Relaxed structures: amorphous Al0.5P0.5O1.22N0.52 on 4H-SiC

The learned potential PET-MAD made the insulator by melting and quenching. DFT then relaxed each cell, the stacks only partly.

A periodic stack with two interfaces, and hydrogen caps where the channel is cut (Al20C120H24N24O56P20Si120), relaxed in r2SCAN:
384
Lattice="9.2284 5.328 0 -9.2284 5.328 0 0 0 45.3618" pbc="T T T"
Si -4.622 2.677 0.036
Si -6.17 5.327 0.026
Si -3.063 5.341 0.039
Si 0.065 5.296 0.018
Si -4.579 7.979 0.018
Si -1.545 7.961 0.002
Si 1.513 7.986 0.047
Si 3.09 5.314 0.111
C 0.017 1.756 0.438
C -3.068 1.784 0.627
C -4.62 4.444 0.641
C -1.494 4.434 0.606
C 4.616 4.431 0.64
C 7.66 4.445 0.605
C 3.061 7.096 0.629
C 1.53 9.753 0.65
C 1.567 4.405 0.652
C -6.138 7.102 0.656
C -3.064 7.099 0.66
C 0.012 7.059 0.653
Si -3.068 1.778 2.5
Si 0.003 1.768 2.452
Si 3.076 1.778 2.517
Si -4.615 4.442 2.515
Si -1.528 4.439 2.501
Si 1.544 4.429 2.533
Si 4.617 4.436 2.522
Si 7.681 4.445 2.491
Si -3.073 7.103 2.522
Si 0 7.09 2.522
Si 3.071 7.104 2.528
Si 1.534 9.766 2.52
C -1.538 0.888 3.142
C 1.538 0.888 3.142
C -6.152 3.552 3.142
C -3.076 3.552 3.142
C 0 3.552 3.142
C 3.076 3.552 3.142
C 6.152 3.552 3.142
C -4.614 6.216 3.142
C -1.538 6.216 3.142
C 1.538 6.216 3.142
C 4.614 6.216 3.142
C 0 8.88 3.142
Si -1.538 0.888 5.036
Si 1.538 0.888 5.036
Si -6.152 3.552 5.036
Si -3.076 3.552 5.036
Si 0 3.552 5.036
Si 3.076 3.552 5.036
Si 6.152 3.552 5.036
Si -4.614 6.216 5.036
Si -1.538 6.216 5.036
Si 1.538 6.216 5.036
Si 4.614 6.216 5.036
Si 0 8.88 5.036
C -3.076 1.776 5.666
C 0 1.776 5.666
C 3.076 1.776 5.666
C -7.69 4.44 5.666
C -4.614 4.44 5.666
C -1.538 4.44 5.666
C 1.538 4.44 5.666
C 4.614 4.44 5.666
C 7.69 4.44 5.666
C -3.076 7.104 5.666
C 0 7.104 5.666
C 3.076 7.104 5.666
Si -3.076 1.776 7.554
Si 0 1.776 7.554
Si 3.076 1.776 7.554
Si -7.69 4.44 7.554
Si -4.614 4.44 7.554
Si -1.538 4.44 7.554
Si 1.538 4.44 7.554
Si 4.614 4.44 7.554
Si 7.69 4.44 7.554
Si -3.076 7.104 7.554
Si 0 7.104 7.554
Si 3.076 7.104 7.554
C 0 0 8.178
C -4.614 2.664 8.178
C -1.538 2.664 8.178
C 1.538 2.664 8.178
C 4.614 2.664 8.178
C -6.152 5.328 8.178
C -3.076 5.328 8.178
C 0 5.328 8.178
C 3.076 5.328 8.178
C 6.152 5.328 8.178
C -1.538 7.992 8.178
C 1.538 7.992 8.178
Si 0 0 10.071
Si -4.614 2.664 10.071
Si -1.538 2.664 10.071
Si 1.538 2.664 10.071
Si 4.614 2.664 10.071
Si -6.152 5.328 10.071
Si -3.076 5.328 10.071
Si 0 5.328 10.071
Si 3.076 5.328 10.071
Si 6.152 5.328 10.071
Si -1.538 7.992 10.071
Si 1.538 7.992 10.071
C -3.076 1.776 10.702
C 0 1.776 10.702
C 3.076 1.776 10.702
C -7.69 4.44 10.702
C -4.614 4.44 10.702
C -1.538 4.44 10.702
C 1.538 4.44 10.702
C 4.614 4.44 10.702
C 7.69 4.44 10.702
C -3.076 7.104 10.702
C 0 7.104 10.702
C 3.076 7.104 10.702
H -3.076 1.776 11.772
H 0 1.776 11.772
H 3.076 1.776 11.772
H -7.69 4.44 11.772
H -4.614 4.44 11.772
H -1.538 4.44 11.772
H 1.538 4.44 11.772
H 4.614 4.44 11.772
H 7.69 4.44 11.772
H -3.076 7.104 11.772
H 0 7.104 11.772
H 3.076 7.104 11.772
H -3.076 1.776 15.632
H 0 1.776 15.632
H 3.076 1.776 15.632
H -7.69 4.44 15.632
H -4.614 4.44 15.632
H -1.538 4.44 15.632
H 1.538 4.44 15.632
H 4.614 4.44 15.632
H 7.69 4.44 15.632
H -3.076 7.104 15.632
H 0 7.104 15.632
H 3.076 7.104 15.632
C -3.076 1.776 16.702
C 0 1.776 16.702
C 3.076 1.776 16.702
C -7.69 4.44 16.702
C -4.614 4.44 16.702
C -1.538 4.44 16.702
C 1.538 4.44 16.702
C 4.614 4.44 16.702
C 7.69 4.44 16.702
C -3.076 7.104 16.702
C 0 7.104 16.702
C 3.076 7.104 16.702
Si 0 0 17.333
Si -4.614 2.664 17.333
Si -1.538 2.664 17.333
Si 1.538 2.664 17.333
Si 4.614 2.664 17.333
Si -6.152 5.328 17.333
Si -3.076 5.328 17.333
Si 0 5.328 17.333
Si 3.076 5.328 17.333
Si 6.152 5.328 17.333
Si -1.538 7.992 17.333
Si 1.538 7.992 17.333
C 0 0 19.227
C -4.614 2.664 19.227
C -1.538 2.664 19.227
C 1.538 2.664 19.227
C 4.614 2.664 19.227
C -6.152 5.328 19.227
C -3.076 5.328 19.227
C 0 5.328 19.227
C 3.076 5.328 19.227
C 6.152 5.328 19.227
C -1.538 7.992 19.227
C 1.538 7.992 19.227
Si -3.076 1.776 19.85
Si 0 1.776 19.85
Si 3.076 1.776 19.85
Si -7.69 4.44 19.85
Si -4.614 4.44 19.85
Si -1.538 4.44 19.85
Si 1.538 4.44 19.85
Si 4.614 4.44 19.85
Si 7.69 4.44 19.85
Si -3.076 7.104 19.85
Si 0 7.104 19.85
Si 3.076 7.104 19.85
C -3.076 1.776 21.738
C 0 1.776 21.738
C 3.076 1.776 21.738
C -7.69 4.44 21.738
C -4.614 4.44 21.738
C -1.538 4.44 21.738
C 1.538 4.44 21.738
C 4.614 4.44 21.738
C 7.69 4.44 21.738
C -3.076 7.104 21.738
C 0 7.104 21.738
C 3.076 7.104 21.738
Si -1.538 0.888 22.369
Si 1.538 0.888 22.369
Si -6.152 3.552 22.369
Si -3.076 3.552 22.369
Si 0 3.552 22.369
Si 3.076 3.552 22.369
Si 6.152 3.552 22.369
Si -4.614 6.216 22.369
Si -1.538 6.216 22.369
Si 1.538 6.216 22.369
Si 4.614 6.216 22.369
Si 0 8.88 22.369
C -1.538 0.888 24.262
C 1.538 0.888 24.262
C -6.152 3.552 24.262
C -3.076 3.552 24.262
C 0 3.552 24.262
C 3.076 3.552 24.262
C 6.152 3.552 24.262
C -4.614 6.216 24.262
C -1.538 6.216 24.262
C 1.538 6.216 24.262
C 4.614 6.216 24.262
C 0 8.88 24.262
Si -3.076 7.103 24.841
Si -3.074 1.774 24.925
Si -0.002 1.789 24.905
Si 3.061 1.783 24.884
Si -7.684 4.448 24.896
Si -4.617 4.427 24.875
Si -1.543 4.432 24.891
Si 1.538 4.435 24.877
Si 4.612 4.446 24.924
Si 7.691 4.451 24.886
Si 0.004 7.102 24.856
Si 3.076 7.098 24.902
C 1.535 4.446 26.726
C -3.09 7.113 26.739
C -3.076 1.776 26.839
C -0.017 1.813 26.773
C 3.046 1.794 26.774
C -4.627 4.423 26.75
C -7.685 4.46 26.789
C -1.561 4.454 26.764
C 7.694 4.471 26.843
C 0.007 7.11 26.758
C 3.066 7.09 26.788
C 4.618 4.446 26.877
Si -1.532 7.998 27.112
Si -3.087 5.321 27.346
Si 0.036 0.06 27.443
Si 1.501 2.71 27.416
Si 4.591 2.65 27.357
Si -6.146 5.337 27.353
Si -0.008 5.316 27.355
Si 1.545 8.012 27.412
Si 4.592 7.97 27.389
Si -1.541 2.706 27.529
Si 3.027 5.318 27.468
Si 6.154 5.349 27.517
O 0.059 5.27 28.941
O 0.1 0.261 29.022
O -5.879 5.471 29.021
O -4.61 7.617 28.988
O 4.546 7.906 29.043
O 1.533 8.05 28.982
O 1.386 2.847 29.096
O 2.873 5.196 29.074
N -3.264 5.407 29.067
N -1.457 2.817 29.221
O 6.27 5.377 29.166
P -4.579 6.174 29.573
Al -0.005 1.802 29.859
Al 1.411 4.625 29.871
Al -2.243 4.215 30.133
P 4.567 7.867 30.6
P 5.931 5.155 30.719
Al 1.46 7.903 30.679
O 5.247 3.89 30.943
O 4.981 6.422 31.026
O -3.612 3.511 31.079
O -1.452 5.464 31.134
O -4.713 6.211 31.063
O 1.113 6.183 31.081
O 3.186 8.122 31.142
O 0.03 8.507 31.305
O 0.538 4.078 31.506
N 0.228 1.548 31.614
N 7.227 5.281 31.674
P -0.109 5.512 31.863
Al -1.011 9.157 32.424
P -0.982 0.996 32.49
N 3.433 2.495 32.704
P -4.831 6.577 32.668
Al 0.312 2.898 32.922
O -3.334 6.807 33.008
O -5.378 5.292 33.226
N -1.455 2.25 33.365
O 8.925 5.173 33.37
N -0.292 5.786 33.393
N 3.132 5.254 33.738
P 3.024 3.571 33.803
O -1.062 8.345 33.988
Al -1.864 6.793 34.067
N 1.451 3.522 34.173
O 5.704 5.846 34.305
Al 1.277 5.429 34.51
Al -2.859 2.209 34.672
O -4.062 3.454 34.686
O 1.962 8.96 34.792
P 4.308 5.534 34.887
Al 0.22 9.483 34.941
N 4.255 3.548 34.987
Al -5.515 4.463 34.952
O -5.496 6.343 35.517
O 0.315 0.489 35.691
N -2.989 6.998 35.651
P -4.576 7.508 35.777
N 1.131 6.503 35.999
O -1.275 5.186 36.064
N 3.928 6.405 36.08
Al 2.577 7.663 36.111
O -1.797 1.863 36.155
P -0.419 1.419 36.615
O -0.658 8.99 36.562
P -2.49 5.863 36.704
O -5.899 3.842 36.795
N 0.524 2.625 37.015
O -3.577 4.927 37.075
Al 0.044 5.82 37.209
O 4.536 2.621 37.292
O -1.766 6.527 37.959
P -0.705 9.398 38.009
N -0.648 0.45 38.088
Al -4.929 4.486 38.167
P 0.908 3.285 38.354
O -5.955 6.144 38.5
P 3.715 2.26 38.643
N 0.561 4.809 38.642
O 0.514 8.83 38.766
O -1.945 8.97 38.805
N 2.488 3.289 38.905
N -4.615 2.98 39.206
O -3.719 5.464 39.435
Al -2.682 7.413 39.351
O 0.125 2.492 39.546
O 2.615 6.538 39.472
P -0.584 1.113 39.62
O -4.395 7.988 39.599
Al 2.023 4.968 39.804
O -1.953 1.413 40.178
P 3.546 7.588 40.153
Al -3.329 2.499 40.445
Al 0.96 9.237 40.432
O 0.288 0.232 40.479
O 2.564 8.68 40.693
P -3.518 5.606 40.949
O -2.408 6.691 40.963
N 4.503 6.839 41.222
N -2.932 4.095 41.433
O 1.84 4.665 41.559
O -4.828 6.067 41.595
O 0.005 8.572 41.683
Al 4.568 6.388 42.949
P -2.573 4.012 43.017
Al -5.642 6.853 42.976
P 1.756 4.409 43.061
P -0.109 8.656 43.195
N -1.741 2.82 43.531
N 1.947 2.891 43.513
O 0.48 5.095 43.678
N -3.06 5.289 43.707
O 2.993 5.346 43.685
O 5.819 5.458 43.714
N -1.371 7.946 43.71
O 0 10.198 43.66
O -6.291 5.489 43.789
O -4.565 7.918 43.771
O 4.488 7.912 43.788
O 1.287 8.06 43.751
Si 1.617 2.649 45.277
Si -1.566 2.671 45.258
Si 6.115 5.344 45.308
Si -0.011 10.579 45.308

A periodic stack with two interfaces, and hydrogen caps where the channel is cut (Al20C120H24N24O56P20Si120), relaxed in r2SCAN:
384
Lattice="9.2284 5.328 0 -9.2284 5.328 0 0 0 46.7539" pbc="T T T"
Si -1.466 2.642 0.026
Si -4.554 2.683 -0.004
Si -9.15 5.339 0.002
Si -1.564 7.973 0.033
Si -6.143 5.321 0.14
Si 6.17 5.357 0.064
C 1.599 4.428 0.478
C -4.587 4.436 0.604
C -3.073 7.073 0.64
C -0.004 7.093 0.611
C 3.088 7.131 0.566
C 1.549 9.718 0.646
C -1.497 9.776 0.561
C -3.04 1.791 0.663
C 0.053 1.76 0.666
C -1.522 4.412 0.658
C 4.633 4.445 0.657
C -6.115 7.109 0.663
Si -3.071 1.78 2.529
Si 0.012 1.772 2.529
Si 3.083 1.784 2.531
Si -4.603 4.436 2.518
Si -1.539 4.436 2.517
Si 1.554 4.434 2.473
Si 4.611 4.441 2.522
Si -3.076 7.091 2.515
Si -0.003 7.104 2.504
Si 3.076 7.111 2.49
Si -1.527 9.771 2.504
Si 1.534 9.751 2.523
C -1.538 0.888 3.142
C 1.538 0.888 3.142
C -6.152 3.552 3.142
C -3.076 3.552 3.142
C 0 3.552 3.142
C 3.076 3.552 3.142
C 6.152 3.552 3.142
C -4.614 6.216 3.142
C -1.538 6.216 3.142
C 1.538 6.216 3.142
C 4.614 6.216 3.142
C 0 8.88 3.142
Si -1.538 0.888 5.036
Si 1.538 0.888 5.036
Si -6.152 3.552 5.036
Si -3.076 3.552 5.036
Si 0 3.552 5.036
Si 3.076 3.552 5.036
Si 6.152 3.552 5.036
Si -4.614 6.216 5.036
Si -1.538 6.216 5.036
Si 1.538 6.216 5.036
Si 4.614 6.216 5.036
Si 0 8.88 5.036
C -3.076 1.776 5.666
C 0 1.776 5.666
C 3.076 1.776 5.666
C -7.69 4.44 5.666
C -4.614 4.44 5.666
C -1.538 4.44 5.666
C 1.538 4.44 5.666
C 4.614 4.44 5.666
C 7.69 4.44 5.666
C -3.076 7.104 5.666
C 0 7.104 5.666
C 3.076 7.104 5.666
Si -3.076 1.776 7.554
Si 0 1.776 7.554
Si 3.076 1.776 7.554
Si -7.69 4.44 7.554
Si -4.614 4.44 7.554
Si -1.538 4.44 7.554
Si 1.538 4.44 7.554
Si 4.614 4.44 7.554
Si 7.69 4.44 7.554
Si -3.076 7.104 7.554
Si 0 7.104 7.554
Si 3.076 7.104 7.554
C 0 0 8.178
C -4.614 2.664 8.178
C -1.538 2.664 8.178
C 1.538 2.664 8.178
C 4.614 2.664 8.178
C -6.152 5.328 8.178
C -3.076 5.328 8.178
C 0 5.328 8.178
C 3.076 5.328 8.178
C 6.152 5.328 8.178
C -1.538 7.992 8.178
C 1.538 7.992 8.178
Si 0 0 10.071
Si -4.614 2.664 10.071
Si -1.538 2.664 10.071
Si 1.538 2.664 10.071
Si 4.614 2.664 10.071
Si -6.152 5.328 10.071
Si -3.076 5.328 10.071
Si 0 5.328 10.071
Si 3.076 5.328 10.071
Si 6.152 5.328 10.071
Si -1.538 7.992 10.071
Si 1.538 7.992 10.071
C -3.076 1.776 10.702
C 0 1.776 10.702
C 3.076 1.776 10.702
C -7.69 4.44 10.702
C -4.614 4.44 10.702
C -1.538 4.44 10.702
C 1.538 4.44 10.702
C 4.614 4.44 10.702
C 7.69 4.44 10.702
C -3.076 7.104 10.702
C 0 7.104 10.702
C 3.076 7.104 10.702
H -3.076 1.776 11.772
H 0 1.776 11.772
H 3.076 1.776 11.772
H -7.69 4.44 11.772
H -4.614 4.44 11.772
H -1.538 4.44 11.772
H 1.538 4.44 11.772
H 4.614 4.44 11.772
H 7.69 4.44 11.772
H -3.076 7.104 11.772
H 0 7.104 11.772
H 3.076 7.104 11.772
H -3.076 1.776 15.632
H 0 1.776 15.632
H 3.076 1.776 15.632
H -7.69 4.44 15.632
H -4.614 4.44 15.632
H -1.538 4.44 15.632
H 1.538 4.44 15.632
H 4.614 4.44 15.632
H 7.69 4.44 15.632
H -3.076 7.104 15.632
H 0 7.104 15.632
H 3.076 7.104 15.632
C -3.076 1.776 16.702
C 0 1.776 16.702
C 3.076 1.776 16.702
C -7.69 4.44 16.702
C -4.614 4.44 16.702
C -1.538 4.44 16.702
C 1.538 4.44 16.702
C 4.614 4.44 16.702
C 7.69 4.44 16.702
C -3.076 7.104 16.702
C 0 7.104 16.702
C 3.076 7.104 16.702
Si 0 0 17.333
Si -4.614 2.664 17.333
Si -1.538 2.664 17.333
Si 1.538 2.664 17.333
Si 4.614 2.664 17.333
Si -6.152 5.328 17.333
Si -3.076 5.328 17.333
Si 0 5.328 17.333
Si 3.076 5.328 17.333
Si 6.152 5.328 17.333
Si -1.538 7.992 17.333
Si 1.538 7.992 17.333
C 0 0 19.227
C -4.614 2.664 19.227
C -1.538 2.664 19.227
C 1.538 2.664 19.227
C 4.614 2.664 19.227
C -6.152 5.328 19.227
C -3.076 5.328 19.227
C 0 5.328 19.227
C 3.076 5.328 19.227
C 6.152 5.328 19.227
C -1.538 7.992 19.227
C 1.538 7.992 19.227
Si -3.076 1.776 19.85
Si 0 1.776 19.85
Si 3.076 1.776 19.85
Si -7.69 4.44 19.85
Si -4.614 4.44 19.85
Si -1.538 4.44 19.85
Si 1.538 4.44 19.85
Si 4.614 4.44 19.85
Si 7.69 4.44 19.85
Si -3.076 7.104 19.85
Si 0 7.104 19.85
Si 3.076 7.104 19.85
C -3.076 1.776 21.738
C 0 1.776 21.738
C 3.076 1.776 21.738
C -7.69 4.44 21.738
C -4.614 4.44 21.738
C -1.538 4.44 21.738
C 1.538 4.44 21.738
C 4.614 4.44 21.738
C 7.69 4.44 21.738
C -3.076 7.104 21.738
C 0 7.104 21.738
C 3.076 7.104 21.738
Si -1.538 0.888 22.369
Si 1.538 0.888 22.369
Si -6.152 3.552 22.369
Si -3.076 3.552 22.369
Si 0 3.552 22.369
Si 3.076 3.552 22.369
Si 6.152 3.552 22.369
Si -4.614 6.216 22.369
Si -1.538 6.216 22.369
Si 1.538 6.216 22.369
Si 4.614 6.216 22.369
Si 0 8.88 22.369
C -1.538 0.888 24.262
C 1.538 0.888 24.262
C -6.152 3.552 24.262
C -3.076 3.552 24.262
C 0 3.552 24.262
C 3.076 3.552 24.262
C 6.152 3.552 24.262
C -4.614 6.216 24.262
C -1.538 6.216 24.262
C 1.538 6.216 24.262
C 4.614 6.216 24.262
C 0 8.88 24.262
Si -3.077 1.79 24.932
Si 0 1.781 24.896
Si 3.068 1.78 24.875
Si -1.539 4.429 24.909
Si 1.547 4.448 24.905
Si 4.614 4.433 24.873
Si -4.619 4.454 24.859
Si -3.077 7.101 24.948
Si -0.011 7.1 24.92
Si 3.066 7.11 24.856
Si -1.549 9.746 24.901
Si 1.53 9.767 24.853
C 4.598 4.432 26.74
C -4.657 4.494 26.687
C 3.027 7.129 26.701
C 1.491 9.776 26.687
C -0.007 1.784 26.8
C 3.031 1.811 26.761
C -1.539 4.409 26.788
C -0.029 7.091 26.842
C -1.581 9.731 26.788
C -3.115 1.803 26.934
C 1.57 4.474 26.861
C -3.1 7.089 26.876
Si -6.218 5.365 27.32
Si 1.499 8.028 27.335
Si 1.522 2.69 27.38
Si 4.564 2.658 27.43
Si -4.751 2.772 27.354
Si -0.018 5.307 27.43
Si 6.121 5.288 27.36
Si 3.149 5.412 27.369
Si -0.042 10.625 27.351
Si -1.51 2.654 27.529
Si -3.131 5.259 27.463
Si -1.554 7.966 27.604
O 9.003 5.245 28.93
O 4.247 2.705 29.02
N -5.13 3.108 28.97
O 5.964 5.113 29.029
N -6.467 5.36 29.012
O 3.539 5.734 28.986
O 1.598 8.254 28.969
N -3.059 4.981 29.131
O 1.396 2.804 29.209
N -0.106 5.081 29.175
N -1.486 7.765 29.31
N -1.161 2.555 29.416
P -6.44 3.791 29.622
P 0.001 3.639 29.845
Al -1.744 6.011 29.813
P 4.803 5.726 29.928
Al -3.707 3.483 30.048
Al 2.248 1.342 30.181
Al -0.688 0.799 30.304
O 5.407 6.986 30.478
Al 4.544 3.035 30.691
Al -1.762 8.595 30.929
O 4.404 4.768 31.02
O 0.895 0.707 31.146
N -6.441 3.795 31.15
O 7.541 5.075 31.317
O 3.286 2.042 31.441
O 0.183 3.781 31.357
O -3.25 7.969 31.436
O -1.833 5.719 31.597
O -3.635 3.954 31.705
Al -7.502 4.675 32.184
P -2.955 4.997 32.56
Al -0.403 5.052 32.664
O -1.034 8.481 32.731
Al 7.562 4.814 33.103
O -4.05 5.929 33.114
Al -5.532 6.937 33.141
N 0.557 6.449 33.166
O -7.016 5.942 33.449
N -1.914 4.346 33.566
P 0.114 7.806 33.743
N 1.166 9.119 33.741
O -0.394 0.457 33.779
O 6.022 4.65 33.889
O 3.941 3.17 33.999
P -8.254 5.325 34.463
P 5.013 3.944 34.797
O -0.562 7.819 35.151
Al -2.385 3.839 35.275
O -3.366 8.058 35.417
O -2.929 5.509 35.689
O 4.497 4.949 35.815
O -0.911 3.09 35.929
N -7.991 5.8 35.851
N -3.212 2.347 36.293
P -3.405 6.773 36.369
O -4.945 6.579 36.607
Al 4.616 6.591 36.858
Al -0.493 7.309 36.872
P -1.715 2.239 36.984
O 3.066 7.562 37.106
O -1.197 0.803 37.19
O 0.022 5.758 37.294
Al -8.696 5.519 37.441
O 0.677 8.71 37.419
N -2.407 7.2 37.556
N -6.55 4.76 37.856
P 2.22 8.564 37.933
P -5.446 5.875 38.084
O -1.583 3.097 38.268
Al -0.471 4.521 38.391
O 4.926 5.829 38.459
O 1.031 3.579 38.727
N -4.065 5.372 38.658
N 3.184 1.882 38.776
O 0.735 1.097 38.965
P -2.856 6.375 39.02
P 1.644 2.29 39.312
O 2.016 8.046 39.352
O -1.609 5.596 39.452
P 4.64 5.63 39.937
O -3.377 7.458 39.972
O 4.049 4.29 40.29
Al 4.017 2.472 40.395
O 3.959 6.827 40.543
O 6.08 5.612 40.697
O 2.036 2.549 40.753
Al 2.793 8.126 40.931
O -6.187 4.562 41.034
O -5.104 6.711 41.812
P -5.869 5.458 42.244
P 6.416 5.471 42.218
N 7.728 6.128 42.608
N 2.233 7.715 42.586
O 6.145 4.011 42.664
O 5.011 6.236 42.949
N -7.265 5.878 42.993
O -2.605 3.516 43.082
N -0.399 7.007 43.053
N -4.919 4.596 43.194
P 1.001 7.502 43.423
Al -1.534 2.24 43.556
P -3.731 4.108 43.972
Al -1.385 6.222 44.318
Al 6.068 3.605 44.368
P -7.483 6.065 44.484
P 4.854 6.342 44.487
N -4.299 2.611 44.976
N -2.969 5.203 44.963
O 3.496 5.723 45.028
O 1.326 7.894 45.007
O 1.649 2.225 45.075
O 4.722 2.801 45.131
O -8.819 5.428 45.096
N 6.019 5.382 45.099
O -1.819 7.924 45.124
O -1.27 2.524 45.196
O -0.159 5.329 45.166
O -6.305 5.399 45.277
Si 1.583 2.6 46.727
Si -3.044 5.296 46.705
Si -0.007 5.296 46.749
Si 3.167 5.373 46.7
Si -4.59 7.994 46.743
Si 1.506 7.96 46.655
